Relaxed crystal structures

Ba7PdAl16O32 (P1), relaxed in r2SCAN0:
{"group": "P1", "cell": {"a": 10.398, "b": 10.34, "c": 8.739, "alpha": 89.63, "beta": 89.64, "gamma": 60.19}, "sites": [["Pd", "1a", 0.0173, 1.0102, 0.3552], ["Ba", "1a", -0.0047, 0.0092, 0.7712], ["Ba", "1a", 0.0072, 0.5014, 0.2384], ["Ba", "1a", -0.0012, 0.5032, 0.7456], ["Ba", "1a", 0.5046, -0.0004, 0.2556], ["Ba", "1a", 0.5049, -0.0056, 0.758], ["Ba", "1a", 0.4919, 0.5044, 0.2435], ["Ba", "1a", 0.5089, 0.4865, 0.7544], ["Al", "1a", 0.1604, 0.1499, 0.0657], ["Al", "1a", 0.3486, 0.8217, 0.5482], ["Al", "1a", 0.176, 0.1504, 0.443], ["Al", "1a", 0.3436, 0.8238, 0.9368], ["Al", "1a", 0.1652, 0.6685, 0.0568], ["Al", "1a", 0.3328, 0.3212, 0.5579], ["Al", "1a", 0.1686, 0.6609, 0.4511], ["Al", "1a", 0.3177, 0.3275, 0.9458], ["Al", "1a", 0.6552, 0.1706, 0.0509], ["Al", "1a", 0.8337, 0.8455, 0.5517], ["Al", "1a", 0.6657, 0.1738, 0.4375], ["Al", "1a", 0.8311, 0.8429, 0.9406], ["Al", "1a", 0.6718, 0.6733, 0.0493], ["Al", "1a", 0.8362, 0.3386, 0.5585], ["Al", "1a", 0.6795, 0.669, 0.4351], ["Al", "1a", 0.8288, 0.3392, 0.9556], ["O", "1a", 0.1585, 0.0944, 0.2576], ["O", "1a", 0.3756, 0.7843, 0.7418], ["O", "1a", 0.3215, 0.6793, 0.0075], ["O", "1a", 0.328, -0.0025, 0.5201], ["O", "1a", -0.005, 0.3142, 0.027], ["O", "1a", 0.183, 0.8226, 0.4915], ["O", "1a", 0.1936, 0.0033, -0.0522], ["O", "1a", 0.0061, 0.1753, 0.5163], ["O", "1a", 0.1798, 0.6362, 0.2547], ["O", "1a", 0.2968, 0.2997, 0.7504], ["O", "1a", 0.3031, 0.1932, 0.0545], ["O", "1a", 0.3151, 0.4986, 0.5309], ["O", "1a", 0, 0.8187, -0.0011], ["O", "1a", 0.1989, 0.3049, 0.4502], ["O", "1a", 0.1737, 0.5065, -0.016], ["O", "1a", -0.0002, 0.6839, 0.5131], ["O", "1a", 0.6202, 0.205, 0.2458], ["O", "1a", 0.821, 0.8865, 0.7452], ["O", "1a", 0.8149, 0.6827, -0.0452], ["O", "1a", 0.8313, -0.0007, 0.4574], ["O", "1a", 0.4919, 0.3109, -0.0338], ["O", "1a", 0.6824, 0.8212, 0.5164], ["O", "1a", 0.6756, -0.005, 0.0189], ["O", "1a", 0.5137, 0.1762, 0.5255], ["O", "1a", 0.7042, 0.686, 0.2413], ["O", "1a", 0.8369, 0.3525, 0.756], ["O", "1a", 0.8032, 0.1877, -0.0155], ["O", "1a", 0.8303, 0.4977, 0.4876], ["O", "1a", 0.498, 0.8244, 0.0105], ["O", "1a", 0.6882, 0.3187, 0.504], ["O", "1a", 0.6754, 0.505, 0.0157], ["O", "1a", 0.5064, 0.6815, 0.4597]]}

Ba7CdAl16O32 (P1), relaxed in r2SCAN0:
{"group": "P1", "cell": {"a": 10.406, "b": 10.33, "c": 8.692, "alpha": 89.89, "beta": 89.32, "gamma": 60.2}, "sites": [["Cd", "1a", 0.0348, 0.9734, 0.3279], ["Ba", "1a", -0.0051, 0.0131, 0.7636], ["Ba", "1a", 0.0107, 0.4996, 0.2458], ["Ba", "1a", -0.0053, 0.4984, 0.746], ["Ba", "1a", 0.5035, -0.0008, 0.2591], ["Ba", "1a", 0.5023, 0.0007, 0.7616], ["Ba", "1a", 0.4897, 0.5067, 0.2392], ["Ba", "1a", 0.5121, 0.484, 0.7486], ["Al", "1a", 0.165, 0.1488, 0.0591], ["Al", "1a", 0.3573, 0.8194, 0.5557], ["Al", "1a", 0.173, 0.1457, 0.4394], ["Al", "1a", 0.3519, 0.8228, 0.9367], ["Al", "1a", 0.1602, 0.6831, 0.0584], ["Al", "1a", 0.331, 0.3233, 0.5521], ["Al", "1a", 0.1663, 0.6701, 0.4594], ["Al", "1a", 0.3199, 0.3341, 0.9493], ["Al", "1a", 0.6554, 0.1711, 0.0538], ["Al", "1a", 0.8299, 0.8492, 0.5489], ["Al", "1a", 0.6635, 0.1743, 0.4357], ["Al", "1a", 0.8276, 0.8481, 0.9325], ["Al", "1a", 0.6752, 0.6732, 0.0504], ["Al", "1a", 0.8381, 0.333, 0.5564], ["Al", "1a", 0.6818, 0.6667, 0.4348], ["Al", "1a", 0.8311, 0.3361, 0.959], ["O", "1a", 0.1635, 0.0877, 0.2496], ["O", "1a", 0.41, 0.7776, 0.7455], ["O", "1a", 0.3206, 0.6817, 0.0001], ["O", "1a", 0.3265, -0.0021, 0.5209], ["O", "1a", -0.0011, 0.3145, 0.0233], ["O", "1a", 0.1905, 0.8174, 0.5253], ["O", "1a", 0.1996, 0.0021, -0.0626], ["O", "1a", 0.0041, 0.1725, 0.5094], ["O", "1a", 0.1476, 0.7079, 0.2606], ["O", "1a", 0.2903, 0.3264, 0.75], ["O", "1a", 0.3081, 0.1912, 0.0438], ["O", "1a", 0.316, 0.495, 0.4996], ["O", "1a", 0, 0.8198, -0.0205], ["O", "1a", 0.1988, 0.2996, 0.4497], ["O", "1a", 0.1829, 0.5066, 0.0194], ["O", "1a", 0, 0.6852, 0.5219], ["O", "1a", 0.6071, 0.2114, 0.2469], ["O", "1a", 0.8076, 0.9045, 0.7401], ["O", "1a", 0.8109, 0.688, -0.055], ["O", "1a", 0.8288, -0.0024, 0.4433], ["O", "1a", 0.4977, 0.3104, -0.0387], ["O", "1a", 0.6812, 0.8209, 0.516], ["O", "1a", 0.6764, -0.0047, 0.0232], ["O", "1a", 0.513, 0.1763, 0.5301], ["O", "1a", 0.7188, 0.6778, 0.2415], ["O", "1a", 0.8364, 0.3423, 0.757], ["O", "1a", 0.8093, 0.1843, 0.0008], ["O", "1a", 0.8297, 0.4969, 0.4948], ["O", "1a", 0.4982, 0.8244, 0.0282], ["O", "1a", 0.6864, 0.3195, 0.5019], ["O", "1a", 0.678, 0.505, 0.0148], ["O", "1a", 0.5068, 0.6823, 0.4508]]}

Ba7CdAl16O32 (P1), no spin, relaxed in r2SCAN0:
{"group": "P1", "cell": {"a": 10.396, "b": 10.358, "c": 8.711, "alpha": 89.58, "beta": 89.58, "gamma": 60.3}, "sites": [["Cd", "1a", 0.0179, 0.9977, 0.3412], ["Ba", "1a", -0.0043, 0.0128, 0.7737], ["Ba", "1a", 0.0091, 0.4987, 0.2384], ["Ba", "1a", -0.0029, 0.4996, 0.7449], ["Ba", "1a", 0.504, -0.0002, 0.2574], ["Ba", "1a", 0.5057, -0.0083, 0.758], ["Ba", "1a", 0.4923, 0.503, 0.2441], ["Ba", "1a", 0.5079, 0.4891, 0.7519], ["Al", "1a", 0.1584, 0.1533, 0.0637], ["Al", "1a", 0.3502, 0.8198, 0.5467], ["Al", "1a", 0.1705, 0.1513, 0.4433], ["Al", "1a", 0.3448, 0.8242, 0.9377], ["Al", "1a", 0.1655, 0.6675, 0.0569], ["Al", "1a", 0.3325, 0.3169, 0.5588], ["Al", "1a", 0.1719, 0.6552, 0.4532], ["Al", "1a", 0.3171, 0.3274, 0.9447], ["Al", "1a", 0.6529, 0.1714, 0.05], ["Al", "1a", 0.8354, 0.8438, 0.5516], ["Al", "1a", 0.6627, 0.1729, 0.4359], ["Al", "1a", 0.8321, 0.8437, 0.9406], ["Al", "1a", 0.6728, 0.6749, 0.0518], ["Al", "1a", 0.8353, 0.3366, 0.5583], ["Al", "1a", 0.6819, 0.6674, 0.4363], ["Al", "1a", 0.8256, 0.3413, 0.9569], ["O", "1a", 0.1437, 0.1039, 0.2553], ["O", "1a", 0.3798, 0.7876, 0.7419], ["O", "1a", 0.3203, 0.6805, 0.0057], ["O", "1a", 0.3266, -0.0045, 0.5111], ["O", "1a", -0.0043, 0.3164, 0.0163], ["O", "1a", 0.1887, 0.8141, 0.4923], ["O", "1a", 0.1952, 0.0032, -0.0502], ["O", "1a", 0.0057, 0.1753, 0.5253], ["O", "1a", 0.1824, 0.633, 0.2552], ["O", "1a", 0.2942, 0.2951, 0.751], ["O", "1a", 0.3015, 0.1961, 0.0584], ["O", "1a", 0.3167, 0.4928, 0.5325], ["O", "1a", -0.0015, 0.8206, 0.008], ["O", "1a", 0.1988, 0.3026, 0.4488], ["O", "1a", 0.1738, 0.5073, -0.0191], ["O", "1a", 0.0005, 0.6821, 0.5116], ["O", "1a", 0.6126, 0.2054, 0.2448], ["O", "1a", 0.8276, 0.8872, 0.7447], ["O", "1a", 0.8132, 0.685, -0.0485], ["O", "1a", 0.8276, -0.0026, 0.4492], ["O", "1a", 0.4919, 0.3109, -0.0384], ["O", "1a", 0.6842, 0.8176, 0.523], ["O", "1a", 0.6749, -0.004, 0.0157], ["O", "1a", 0.5136, 0.1726, 0.5277], ["O", "1a", 0.7085, 0.6891, 0.2431], ["O", "1a", 0.8232, 0.3573, 0.7566], ["O", "1a", 0.8042, 0.1883, -0.0066], ["O", "1a", 0.8312, 0.4949, 0.4864], ["O", "1a", 0.4979, 0.8244, 0.0154], ["O", "1a", 0.6879, 0.3166, 0.4994], ["O", "1a", 0.676, 0.5064, 0.0224], ["O", "1a", 0.5089, 0.679, 0.4595]]}
